Relaxed surfaces of ErPtAs (P63/mmc)

Miller indices refer to the conventional cell with roughly a = 4.2 Å, c = 15.1 Å. A slab's termination, or an adsorbate's site, needn't be the most stable one. Unless it was free, the lattice is the bulk crystal's, which may come from another functional.

A (10-14) slab with CH3 added as an adsorbate (As24CEr24H3Pt24), relaxed in RPBE with the first 40 atoms held:
76
Lattice="8.6244 0 0 0 21.3675 0 0 0 21.7629" pbc="T T F"
As 0 8.407 6.433
As 4.312 8.407 6.433
As 2.156 13.878 6.588
As 6.468 13.878 6.588
As 0 2.145 6.7
As 4.312 2.145 6.7
As 2.156 18.118 6.824
As 6.468 18.118 6.824
Pt 2.156 3.265 6.886
Pt 6.468 3.265 6.886
Pt 0 19.31 6.927
Pt 4.312 19.31 6.927
Er 2.156 21.363 6.931
Er 6.468 21.363 6.931
Er 0 15.926 7.071
Er 4.312 15.926 7.071
Er 0 5.369 7.234
Er 4.312 5.369 7.234
Er 2.156 10.596 7.225
Er 6.468 10.596 7.225
Pt 0 12.869 7.349
Pt 4.312 12.869 7.349
Pt 2.156 7.633 7.563
Pt 6.468 7.633 7.563
Pt 0 0.577 8.865
Pt 4.312 0.577 8.865
Pt 2.156 16.78 9.056
Pt 6.468 16.78 9.056
As 2.156 5.736 9.199
As 6.468 5.736 9.199
As 0 11.299 9.271
As 4.312 11.299 9.271
Er 2.156 2.852 9.631
Er 6.468 2.852 9.631
Er 0 8.183 9.608
Er 4.312 8.183 9.608
Er 2.156 13.535 9.631
Er 6.468 13.535 9.631
Er 0 18.888 9.655
Er 4.312 18.888 9.655
As -0.001 15.754 9.984
As 4.313 15.755 9.985
As 2.156 21.228 9.996
As 6.468 0.044 10.217
Pt 2.156 10.276 10.201
Pt 6.468 10.278 10.199
Pt 8.621 5.138 10.349
Pt 4.316 5.141 10.351
Pt 2.156 19.281 11.651
Pt 6.467 19.423 11.695
Pt 0.001 14.166 11.903
Pt 4.311 14.165 11.903
Er 6.469 16.457 12.036
Er 0.183 0.317 12.107
Er 4.129 0.315 12.108
Er 2.156 16.401 12.054
Er 4.317 11.112 12.183
Er 8.62 11.115 12.183
Pt 6.469 2.262 12.261
Er 2.155 5.609 12.298
Er 6.47 5.613 12.334
Pt 4.313 7.728 12.337
Pt 8.622 7.739 12.34
As 0.01 3.555 12.436
As 4.302 3.555 12.434
As 2.158 8.899 12.412
As 6.466 8.903 12.409
As 2.156 13.165 12.681
As 6.468 13.173 12.679
Pt 2.159 2.327 12.775
As 4.33 18.613 12.819
As 8.605 18.611 12.815
C 2.141 0.63 14.173
H 1.282 21.289 14.268
H 2.993 21.283 14.271
H 2.139 1.207 15.112

A (10-14) slab with CH3 added as an adsorbate (As24CEr24H3Pt24), relaxed in RPBE with the first 40 atoms held:
76
Lattice="8.6244 0 0 0 21.3675 0 0 0 21.7629" pbc="T T F"
As 0 8.407 6.433
As 4.312 8.407 6.433
As 2.156 13.878 6.588
As 6.468 13.878 6.588
As 0 2.145 6.7
As 4.312 2.145 6.7
As 2.156 18.118 6.824
As 6.468 18.118 6.824
Pt 2.156 3.265 6.886
Pt 6.468 3.265 6.886
Pt 0 19.31 6.927
Pt 4.312 19.31 6.927
Er 2.156 21.363 6.931
Er 6.468 21.363 6.931
Er 0 15.926 7.071
Er 4.312 15.926 7.071
Er 0 5.369 7.234
Er 4.312 5.369 7.234
Er 2.156 10.596 7.225
Er 6.468 10.596 7.225
Pt 0 12.869 7.349
Pt 4.312 12.869 7.349
Pt 2.156 7.633 7.563
Pt 6.468 7.633 7.563
Pt 0 0.577 8.865
Pt 4.312 0.577 8.865
Pt 2.156 16.78 9.056
Pt 6.468 16.78 9.056
As 2.156 5.736 9.199
As 6.468 5.736 9.199
As 0 11.299 9.271
As 4.312 11.299 9.271
Er 2.156 2.852 9.631
Er 6.468 2.852 9.631
Er 0 8.183 9.608
Er 4.312 8.183 9.608
Er 2.156 13.535 9.631
Er 6.468 13.535 9.631
Er 0 18.888 9.655
Er 4.312 18.888 9.655
As -0.001 15.751 9.977
As 4.313 15.765 9.983
As 2.146 21.268 10.002
As 6.481 21.338 10.102
Pt 2.16 10.281 10.205
Pt 6.464 10.28 10.197
Pt 4.302 5.041 10.286
Pt 0.008 5.178 10.382
Pt 2.17 19.351 11.659
Pt 6.472 19.417 11.702
Pt -0.001 14.175 11.904
Pt 4.308 14.195 11.906
Er 4.225 0.316 12.015
Er 2.146 16.438 12.041
Er 6.477 16.465 12.033
Er 0.115 0.325 12.088
Er 8.617 11.121 12.187
Er 4.316 11.177 12.184
Er 2.226 5.691 12.289
Er 6.368 5.731 12.257
Pt 8.607 7.614 12.315
Pt 6.523 2.677 12.413
As 4.209 3.513 12.407
As 0.183 3.555 12.354
Pt 4.305 7.908 12.39
As 2.091 8.928 12.426
As 6.514 8.94 12.426
As 2.153 13.183 12.681
As 6.467 13.193 12.681
As 0 18.613 12.787
As 4.322 18.654 12.827
Pt 2.249 2.134 12.979
H 1.246 21.164 14.317
C 1.15 0.901 14.364
H 0.065 1.159 14.442
H 1.565 1.186 15.34
